Relaxed structures from a DFT study of NH3 adsorbed on bare cubic TaN(100), distorted

They can include metastable forms and reference structures, such as a clean host or a free molecule. Learned potentials proposed many of the starting structures, and made any amorphous part.

A slab (H3N49Ta48), relaxed in r2SCAN+rVV10 with the first 32 atoms held:
100
Lattice="12.4087 0 0 0 12.4087 0 0 0 22" pbc="T T F"
N 0 0 5
N 3.102 0 5
N 6.204 0 5
N 9.306 0 5
Ta 1.551 1.551 5
Ta 4.653 1.551 5
Ta 7.755 1.551 5
Ta 10.858 1.551 5
N 0 3.102 5
N 3.102 3.102 5
N 6.204 3.102 5
N 9.306 3.102 5
Ta 1.551 4.653 5
Ta 4.653 4.653 5
Ta 7.755 4.653 5
Ta 10.858 4.653 5
N 0 6.204 5
N 3.102 6.204 5
N 6.204 6.204 5
N 9.306 6.204 5
Ta 1.551 7.755 5
Ta 4.653 7.755 5
Ta 7.755 7.755 5
Ta 10.858 7.755 5
N 0 9.306 5
N 3.102 9.306 5
N 6.204 9.306 5
N 9.306 9.306 5
Ta 1.551 10.858 5
Ta 4.653 10.858 5
Ta 7.755 10.858 5
Ta 10.858 10.858 5
Ta 9.159 0.005 7.112
N 4.602 1.363 7.101
N 10.851 1.38 7.146
N 1.603 1.742 7.103
N 7.763 1.726 7.144
Ta 9.455 3.101 7.114
N 1.612 4.477 7.108
N 7.776 4.479 7.13
N 4.62 4.849 7.105
N 10.844 4.827 7.144
Ta 9.164 6.215 7.118
N 4.652 7.555 7.057
N 10.856 7.583 7.142
N 1.587 7.941 7.094
N 7.75 7.928 7.141
Ta 9.444 9.298 7.114
N 1.601 10.665 7.107
N 4.591 11.033 7.102
N 10.841 11.027 7.142
Ta 0.146 0 7.189
Ta 6.286 0.001 7.227
Ta 3.323 3.11 7.155
Ta 6.06 3.105 7.197
Ta 12.329 3.106 7.226
Ta 0.154 6.201 7.19
Ta 2.906 6.219 7.171
Ta 3.318 9.278 7.176
Ta 6.05 9.304 7.215
Ta 12.319 9.308 7.231
N 7.767 10.688 7.152
Ta 2.88 12.406 7.158
Ta 6.302 6.208 7.257
Ta 7.632 1.439 9.241
Ta 4.776 1.484 9.22
Ta 1.436 1.635 9.221
Ta 10.991 1.668 9.244
Ta 10.991 4.535 9.241
Ta 1.431 4.571 9.226
Ta 4.775 4.707 9.223
Ta 7.653 4.76 9.232
Ta 7.642 7.644 9.245
Ta 1.417 7.829 9.219
Ta 10.976 7.869 9.238
Ta 10.98 10.744 9.238
Ta 1.431 10.779 9.223
Ta 4.777 10.964 9.225
Ta 7.626 10.98 9.247
N 9.299 0.001 9.345
N 9.323 3.098 9.349
Ta 4.719 7.733 9.274
N 9.315 9.311 9.349
N 3.068 0.006 9.358
N 3.141 3.097 9.367
N 3.058 6.192 9.37
N 9.306 6.209 9.354
N 3.117 9.334 9.378
N 12.377 0 9.543
N 12.378 6.203 9.543
N 6.246 3.104 9.555
N 6.25 9.326 9.55
N 6.197 6.186 9.838
N 6.183 0.011 9.934
N 0.025 3.1 9.932
N 0.02 9.305 9.911
N 4.538 7.82 11.537
H 3.724 7.289 11.837
H 4.443 8.769 11.889
H 5.361 7.394 11.957

A slab (H3N49Ta48), relaxed in r2SCAN+rVV10 with the first 32 atoms held:
100
Lattice="12.4087 0 0 0 12.4087 0 0 0 22" pbc="T T F"
N 0 0 5
N 3.102 0 5
N 6.204 0 5
N 9.306 0 5
Ta 1.551 1.551 5
Ta 4.653 1.551 5
Ta 7.755 1.551 5
Ta 10.858 1.551 5
N 0 3.102 5
N 3.102 3.102 5
N 6.204 3.102 5
N 9.306 3.102 5
Ta 1.551 4.653 5
Ta 4.653 4.653 5
Ta 7.755 4.653 5
Ta 10.858 4.653 5
N 0 6.204 5
N 3.102 6.204 5
N 6.204 6.204 5
N 9.306 6.204 5
Ta 1.551 7.755 5
Ta 4.653 7.755 5
Ta 7.755 7.755 5
Ta 10.858 7.755 5
N 0 9.306 5
N 3.102 9.306 5
N 6.204 9.306 5
N 9.306 9.306 5
Ta 1.551 10.858 5
Ta 4.653 10.858 5
Ta 7.755 10.858 5
Ta 10.858 10.858 5
N 4.593 1.375 7.103
N 10.841 1.381 7.142
N 1.601 1.742 7.106
Ta 9.444 3.109 7.114
N 1.588 4.467 7.095
N 7.751 4.481 7.14
N 10.855 4.825 7.142
N 4.651 4.853 7.057
Ta 9.164 6.195 7.118
N 4.62 7.56 7.105
N 10.845 7.581 7.144
N 1.612 7.932 7.108
N 7.775 7.929 7.13
Ta 9.455 9.306 7.114
N 1.603 10.666 7.103
N 7.764 10.683 7.144
N 4.602 11.045 7.101
N 10.85 11.028 7.145
Ta 9.159 12.404 7.112
Ta 0.146 -0.001 7.189
Ta 2.881 0.002 7.158
Ta 6.286 -0.001 7.227
N 7.767 1.72 7.152
Ta 3.318 3.13 7.175
Ta 6.05 3.105 7.216
Ta 12.32 3.1 7.231
Ta 0.154 6.206 7.19
Ta 2.906 6.19 7.171
Ta 3.323 9.299 7.155
Ta 6.06 9.303 7.197
Ta 12.329 9.303 7.226
Ta 6.302 6.2 7.258
Ta 4.778 1.445 9.225
Ta 7.626 1.428 9.248
Ta 1.43 1.629 9.223
Ta 10.98 1.664 9.239
Ta 10.977 4.54 9.239
Ta 1.417 4.578 9.219
Ta 7.643 4.763 9.244
Ta 7.654 7.649 9.232
Ta 4.776 7.702 9.223
Ta 1.431 7.837 9.226
Ta 10.991 7.872 9.241
Ta 10.991 10.74 9.244
Ta 1.436 10.774 9.221
Ta 4.776 10.923 9.22
Ta 7.633 10.969 9.241
N 9.316 3.097 9.349
Ta 4.72 4.675 9.274
N 9.323 9.31 9.349
N 9.299 12.407 9.346
N 3.117 3.074 9.377
N 3.059 6.217 9.369
N 9.306 6.199 9.354
N 3.141 9.311 9.367
N 3.068 12.402 9.357
N 12.377 -0.001 9.543
N 12.379 6.206 9.543
N 6.251 3.083 9.551
N 6.247 9.305 9.556
N 6.197 6.221 9.836
N 0.02 3.103 9.912
N 0.025 9.308 9.932
N 6.183 12.397 9.932
N 4.533 4.588 11.536
H 3.815 5.242 11.84
H 4.279 3.663 11.871
H 5.41 4.866 11.969

A slab (H3N49Ta48), relaxed in r2SCAN+rVV10 with the first 32 atoms held:
100
Lattice="12.4087 0 0 0 12.4087 0 0 0 22" pbc="T T F"
N 0 0 5
N 3.102 0 5
N 6.204 0 5
N 9.306 0 5
Ta 1.551 1.551 5
Ta 4.653 1.551 5
Ta 7.755 1.551 5
Ta 10.858 1.551 5
N 0 3.102 5
N 3.102 3.102 5
N 6.204 3.102 5
N 9.306 3.102 5
Ta 1.551 4.653 5
Ta 4.653 4.653 5
Ta 7.755 4.653 5
Ta 10.858 4.653 5
N 0 6.204 5
N 3.102 6.204 5
N 6.204 6.204 5
N 9.306 6.204 5
Ta 1.551 7.755 5
Ta 4.653 7.755 5
Ta 7.755 7.755 5
Ta 10.858 7.755 5
N 0 9.306 5
N 3.102 9.306 5
N 6.204 9.306 5
N 9.306 9.306 5
Ta 1.551 10.858 5
Ta 4.653 10.858 5
Ta 7.755 10.858 5
Ta 10.858 10.858 5
N 4.593 1.375 7.103
N 10.841 1.381 7.142
N 1.601 1.743 7.106
Ta 9.444 3.109 7.114
N 1.588 4.467 7.095
N 7.751 4.48 7.141
N 10.856 4.825 7.142
N 4.651 4.853 7.057
Ta 9.164 6.194 7.118
N 4.62 7.56 7.104
N 10.845 7.581 7.143
N 1.612 7.932 7.108
N 7.775 7.929 7.13
Ta 9.455 9.307 7.114
N 1.603 10.666 7.103
N 7.764 10.682 7.144
N 4.602 11.045 7.101
N 10.851 11.028 7.145
Ta 9.159 12.403 7.112
Ta 0.146 -0.001 7.189
Ta 2.881 0.002 7.158
N 7.767 1.72 7.152
Ta 3.318 3.13 7.175
Ta 6.05 3.104 7.216
Ta 12.32 3.101 7.231
Ta 0.154 6.207 7.19
Ta 2.906 6.19 7.171
Ta 3.323 9.299 7.155
Ta 6.06 9.303 7.197
Ta 12.329 9.303 7.226
Ta 6.286 12.407 7.227
Ta 6.302 6.2 7.257
Ta 4.778 1.444 9.225
Ta 7.627 1.428 9.247
Ta 1.431 1.629 9.223
Ta 10.98 1.664 9.239
Ta 10.977 4.54 9.239
Ta 1.417 4.579 9.219
Ta 7.643 4.764 9.245
Ta 7.653 7.648 9.232
Ta 4.776 7.701 9.223
Ta 1.431 7.838 9.226
Ta 10.991 7.873 9.241
Ta 10.991 10.741 9.244
Ta 1.436 10.774 9.221
Ta 4.776 10.924 9.22
Ta 7.633 10.969 9.241
N 9.316 3.097 9.349
Ta 4.72 4.676 9.274
N 9.323 9.311 9.349
N 9.299 12.407 9.346
N 3.117 3.075 9.377
N 3.059 6.217 9.37
N 9.306 6.199 9.354
N 3.141 9.311 9.367
N 3.068 12.402 9.358
N 12.377 -0.001 9.543
N 12.378 6.206 9.543
N 6.251 3.083 9.551
N 6.246 9.305 9.555
N 6.197 6.221 9.839
N 0.02 3.103 9.912
N 0.025 9.308 9.932
N 6.183 12.397 9.932
N 4.534 4.587 11.537
H 3.817 5.24 11.842
H 4.279 3.661 11.871
H 5.412 4.864 11.969

A slab (H3N49Ta48), relaxed in r2SCAN+rVV10 with the first 32 atoms held:
100
Lattice="12.4087 0 0 0 12.4087 0 0 0 22" pbc="T T F"
N 0 0 5
N 3.102 0 5
N 6.204 0 5
N 9.306 0 5
Ta 1.551 1.551 5
Ta 4.653 1.551 5
Ta 7.755 1.551 5
Ta 10.858 1.551 5
N 0 3.102 5
N 3.102 3.102 5
N 6.204 3.102 5
N 9.306 3.102 5
Ta 1.551 4.653 5
Ta 4.653 4.653 5
Ta 7.755 4.653 5
Ta 10.858 4.653 5
N 0 6.204 5
N 3.102 6.204 5
N 6.204 6.204 5
N 9.306 6.204 5
Ta 1.551 7.755 5
Ta 4.653 7.755 5
Ta 7.755 7.755 5
Ta 10.858 7.755 5
N 0 9.306 5
N 3.102 9.306 5
N 6.204 9.306 5
N 9.306 9.306 5
Ta 1.551 10.858 5
Ta 4.653 10.858 5
Ta 7.755 10.858 5
Ta 10.858 10.858 5
N 7.714 1.728 7.05
N 4.662 1.352 7.117
N 10.888 1.361 7.14
N 1.596 1.721 7.106
Ta 9.458 3.045 7.129
Ta 3.295 3.089 7.139
N 1.615 4.472 7.105
N 7.786 4.459 7.113
N 4.621 4.853 7.118
Ta 9.13 6.196 7.139
N 4.641 7.565 7.136
N 10.847 7.556 7.138
N 1.595 7.931 7.107
N 7.807 7.933 7.112
Ta 3.311 9.307 7.12
Ta 9.506 9.305 7.118
N 1.612 10.671 7.106
N 7.832 10.702 7.105
N 4.641 11.046 7.137
N 10.842 11.048 7.137
Ta 9.148 0.046 7.175
Ta 6.08 3.104 7.238
Ta 12.333 3.099 7.218
N 10.813 4.801 7.154
Ta 0.132 6.185 7.201
Ta 2.91 6.206 7.156
Ta 6.332 6.205 7.223
Ta 6.132 9.312 7.208
Ta 12.331 9.304 7.214
Ta 0.151 12.401 7.205
Ta 2.922 12.407 7.155
Ta 6.354 12.403 7.247
Ta 1.466 1.623 9.222
Ta 4.754 1.63 9.221
Ta 11.028 1.656 9.249
Ta 1.449 4.579 9.219
Ta 4.747 4.592 9.219
Ta 7.659 4.714 9.211
Ta 1.445 7.807 9.217
Ta 4.782 7.838 9.238
Ta 7.653 7.777 9.22
Ta 10.983 7.858 9.235
Ta 1.452 10.797 9.215
Ta 4.784 10.763 9.24
Ta 7.652 10.792 9.219
Ta 10.988 10.758 9.238
Ta 7.739 1.514 9.26
Ta 11.005 4.529 9.256
N 3.08 6.207 9.324
N 9.288 6.211 9.337
N 3.096 12.402 9.322
N 3.133 3.106 9.435
N 9.341 3.111 9.38
N 3.132 9.299 9.399
N 9.327 9.298 9.39
N 9.332 12.375 9.351
N 6.157 6.213 9.639
N 12.378 6.198 9.555
N 6.161 12.392 9.587
N 12.4 12.406 9.564
N 6.259 3.121 9.671
N 0.042 3.097 9.942
N 0.037 9.303 9.874
N 6.239 9.3 9.879
N 7.872 1.475 11.524
H 8.82 1.663 11.845
H 7.579 0.58 11.909
H 7.262 2.197 11.901

A slab (H3N49Ta48), relaxed in rev-vdW-DF2 with the first 32 atoms held:
100
Lattice="12.4534 0 0 0 12.4534 0 0 0 22.0792" pbc="T T F"
N 0 0 5.018
N 3.113 0 5.018
N 6.226 0 5.018
N 9.339 0 5.018
Ta 1.557 1.557 5.018
Ta 4.67 1.557 5.018
Ta 7.783 1.557 5.018
Ta 10.897 1.557 5.018
N 0 3.113 5.018
N 3.113 3.113 5.018
N 6.226 3.113 5.018
N 9.339 3.113 5.018
Ta 1.557 4.67 5.018
Ta 4.67 4.67 5.018
Ta 7.783 4.67 5.018
Ta 10.897 4.67 5.018
N 0 6.226 5.018
N 3.113 6.226 5.018
N 6.226 6.226 5.018
N 9.339 6.226 5.018
Ta 1.557 7.783 5.018
Ta 4.67 7.783 5.018
Ta 7.783 7.783 5.018
Ta 10.897 7.783 5.018
N 0 9.339 5.018
N 3.113 9.339 5.018
N 6.226 9.339 5.018
N 9.339 9.339 5.018
Ta 1.557 10.897 5.018
Ta 4.67 10.897 5.018
Ta 7.783 10.897 5.018
Ta 10.897 10.897 5.018
N 4.642 1.375 7.15
N 1.579 1.74 7.15
N 4.65 4.853 7.149
N 4.676 7.602 7.093
N 1.572 7.964 7.145
Ta 0.126 0 7.239
Ta 2.929 -0.001 7.176
Ta 9.19 0.004 7.158
N 10.888 1.391 7.164
N 7.79 1.728 7.165
Ta 3.296 3.114 7.173
Ta 6.097 3.115 7.242
Ta 9.485 3.116 7.165
N 1.59 4.499 7.156
N 7.795 4.498 7.156
N 10.883 4.843 7.16
Ta 0.129 6.226 7.24
Ta 2.947 6.241 7.185
Ta 9.191 6.231 7.165
N 10.888 7.613 7.162
N 7.78 7.955 7.158
Ta 3.296 9.323 7.194
Ta 9.481 9.336 7.162
N 1.58 10.713 7.153
N 7.793 10.728 7.17
N 4.635 11.069 7.15
N 10.88 11.066 7.162
Ta 6.323 -0.001 7.257
Ta 12.352 3.12 7.259
Ta 6.334 6.23 7.277
Ta 6.085 9.336 7.254
Ta 12.347 9.341 7.26
Ta 4.756 1.549 9.266
Ta 7.691 1.484 9.275
Ta 1.476 1.558 9.263
Ta 10.991 1.627 9.273
Ta 10.986 4.598 9.269
Ta 1.47 4.672 9.271
Ta 4.76 4.658 9.267
Ta 7.708 4.739 9.272
Ta 7.707 7.704 9.273
Ta 1.449 7.784 9.265
Ta 4.714 7.792 9.311
Ta 10.978 7.852 9.27
Ta 10.986 10.827 9.269
Ta 1.472 10.893 9.267
Ta 4.759 10.951 9.268
Ta 7.684 10.983 9.278
N 3.084 0.005 9.437
N 9.341 0.002 9.414
N 3.139 3.111 9.425
N 9.342 3.107 9.42
N 3.077 6.219 9.436
N 9.346 6.227 9.425
N 9.338 9.346 9.413
N 3.12 9.363 9.426
N 12.419 0.001 9.635
N 6.263 3.112 9.633
N 12.416 6.225 9.639
N 6.265 9.357 9.599
N 0.042 3.113 9.749
N 6.202 6.213 9.716
N 6.195 0.013 9.795
N 0.033 9.341 9.752
N 4.583 7.834 11.583
H 3.729 7.354 11.897
H 5.387 7.341 11.99
H 4.566 8.79 11.957

A slab (H3N49Ta48), relaxed in vdW-DF2 with the first 32 atoms held:
100
Lattice="12.7711 0 0 0 12.7711 0 0 0 22.6424" pbc="T T F"
N 0 0 5.146
N 3.193 0 5.146
N 6.385 0 5.146
N 9.578 0 5.146
Ta 1.596 1.596 5.146
Ta 4.789 1.596 5.146
Ta 7.981 1.596 5.146
Ta 11.175 1.596 5.146
N 0 3.193 5.146
N 3.193 3.193 5.146
N 6.385 3.193 5.146
N 9.578 3.193 5.146
Ta 1.596 4.789 5.146
Ta 4.789 4.789 5.146
Ta 7.981 4.789 5.146
Ta 11.175 4.789 5.146
N 0 6.385 5.146
N 3.193 6.385 5.146
N 6.385 6.385 5.146
N 9.578 6.385 5.146
Ta 1.596 7.981 5.146
Ta 4.789 7.981 5.146
Ta 7.981 7.981 5.146
Ta 11.175 7.981 5.146
N 0 9.578 5.146
N 3.193 9.578 5.146
N 6.385 9.578 5.146
N 9.578 9.578 5.146
Ta 1.596 11.175 5.146
Ta 4.789 11.175 5.146
Ta 7.981 11.175 5.146
Ta 11.175 11.175 5.146
Ta 9.506 0.126 7.332
N 4.74 1.426 7.326
N 1.649 1.761 7.33
Ta 9.66 3.062 7.329
N 1.662 4.583 7.327
N 8.05 4.683 7.34
N 4.725 4.99 7.329
Ta 9.504 6.523 7.333
N 4.761 7.793 7.278
N 1.645 8.146 7.32
Ta 9.642 9.445 7.334
N 1.663 10.965 7.329
N 4.727 11.368 7.325
N 11.27 1.428 7.388
N 7.895 1.76 7.378
Ta 3.435 3.203 7.377
Ta 6.205 3.227 7.405
N 11.119 4.891 7.353
Ta 0.186 6.352 7.404
Ta 2.96 6.374 7.386
N 11.269 7.825 7.373
N 7.882 8.139 7.386
Ta 3.436 9.572 7.393
Ta 6.197 9.6 7.429
N 8.03 11.076 7.362
N 11.123 11.268 7.354
Ta 0.186 12.738 7.404
Ta 2.953 12.752 7.376
Ta 6.436 0.018 7.512
Ta 12.725 3.175 7.508
Ta 6.429 6.404 7.515
Ta 12.724 9.563 7.512
Ta 4.937 1.523 9.545
Ta 1.456 1.694 9.55
Ta 11.325 4.622 9.541
Ta 1.45 4.657 9.549
Ta 7.851 4.949 9.53
Ta 11.314 11.018 9.541
Ta 7.846 11.339 9.547
N 3.186 0.007 9.588
N 9.559 0.009 9.604
Ta 7.849 1.471 9.567
Ta 11.323 1.723 9.574
N 3.202 3.181 9.586
N 9.617 3.183 9.6
Ta 4.957 4.943 9.558
N 3.171 6.377 9.602
N 9.541 6.402 9.602
Ta 7.82 7.847 9.583
Ta 4.877 7.942 9.593
Ta 1.419 8.067 9.554
Ta 11.293 8.115 9.564
N 3.185 9.574 9.6
N 9.6 9.59 9.6
Ta 1.444 11.034 9.551
Ta 4.947 11.345 9.553
N 6.426 3.222 9.786
N 12.725 6.361 9.789
N 6.436 9.626 9.803
N 12.741 12.745 9.791
N 6.375 0.031 10.294
N 0.02 3.177 10.297
N 6.409 6.365 10.309
N 0.004 9.559 10.289
N 4.67 8.101 11.917
H 3.739 7.823 12.235
H 4.842 9.048 12.258
H 5.352 7.475 12.351

A slab (H3N49Ta48), relaxed in RPBE with the first 32 atoms held:
100
Lattice="12.5552 0 0 0 12.5552 0 0 0 22.2596" pbc="T T F"
N 0 0 5.059
N 3.139 0 5.059
N 6.277 0 5.059
N 9.416 0 5.059
Ta 1.569 1.569 5.059
Ta 4.708 1.569 5.059
Ta 7.846 1.569 5.059
Ta 10.986 1.569 5.059
N 0 3.139 5.059
N 3.139 3.139 5.059
N 6.277 3.139 5.059
N 9.416 3.139 5.059
Ta 1.569 4.708 5.059
Ta 4.708 4.708 5.059
Ta 7.846 4.708 5.059
Ta 10.986 4.708 5.059
N 0 6.277 5.059
N 3.139 6.277 5.059
N 6.277 6.277 5.059
N 9.416 6.277 5.059
Ta 1.569 7.846 5.059
Ta 4.708 7.846 5.059
Ta 7.846 7.846 5.059
Ta 10.986 7.846 5.059
N 0 9.416 5.059
N 3.139 9.416 5.059
N 6.277 9.416 5.059
N 9.416 9.416 5.059
Ta 1.569 10.986 5.059
Ta 4.708 10.986 5.059
Ta 7.846 10.986 5.059
Ta 10.986 10.986 5.059
Ta 2.931 -0.001 7.249
Ta 9.274 0.006 7.207
N 4.662 1.388 7.19
N 10.979 1.398 7.227
N 7.856 1.743 7.226
N 1.613 1.754 7.191
Ta 3.344 3.144 7.247
Ta 9.56 3.135 7.21
N 1.622 4.536 7.198
N 7.87 4.532 7.211
N 4.673 4.896 7.194
N 10.966 4.881 7.226
Ta 9.274 6.285 7.212
N 4.701 7.655 7.154
N 10.976 7.675 7.224
N 1.603 8.027 7.185
N 7.846 8.02 7.223
Ta 9.55 9.411 7.209
N 1.615 10.8 7.194
N 7.861 10.818 7.232
N 4.654 11.158 7.191
N 10.966 11.156 7.226
Ta 0.135 0 7.275
Ta 6.357 0.002 7.291
Ta 6.145 3.143 7.28
Ta 12.476 3.143 7.291
Ta 0.138 6.275 7.274
Ta 2.953 6.29 7.261
Ta 6.366 6.282 7.312
Ta 3.345 9.392 7.267
Ta 6.133 9.412 7.299
Ta 12.469 9.417 7.292
Ta 4.822 1.509 9.329
Ta 7.722 1.463 9.343
Ta 1.462 1.645 9.329
Ta 11.117 1.682 9.346
Ta 1.457 4.632 9.334
Ta 11.118 4.594 9.342
Ta 4.827 4.761 9.332
Ta 7.744 4.809 9.333
Ta 7.732 7.733 9.346
Ta 1.437 7.917 9.326
Ta 11.104 7.957 9.34
Ta 1.455 10.91 9.33
Ta 11.11 10.874 9.341
Ta 4.825 11.092 9.331
Ta 7.717 11.108 9.346
Ta 4.777 7.817 9.401
N 3.1 0.005 9.496
N 9.4 0.003 9.476
N 3.179 3.135 9.503
N 9.438 3.135 9.481
N 3.09 6.264 9.5
N 9.405 6.281 9.483
N 3.155 9.439 9.504
N 9.434 9.421 9.477
N 12.531 0 9.667
N 6.31 3.14 9.681
N 12.53 6.274 9.669
N 6.319 9.438 9.664
N 6.254 0.013 10.026
N 0.028 3.136 10.02
N 6.278 6.251 9.956
N 0.021 9.415 10.011
N 4.619 7.905 11.729
H 5.384 7.357 12.135
H 3.738 7.5 12.058
H 4.68 8.858 12.097
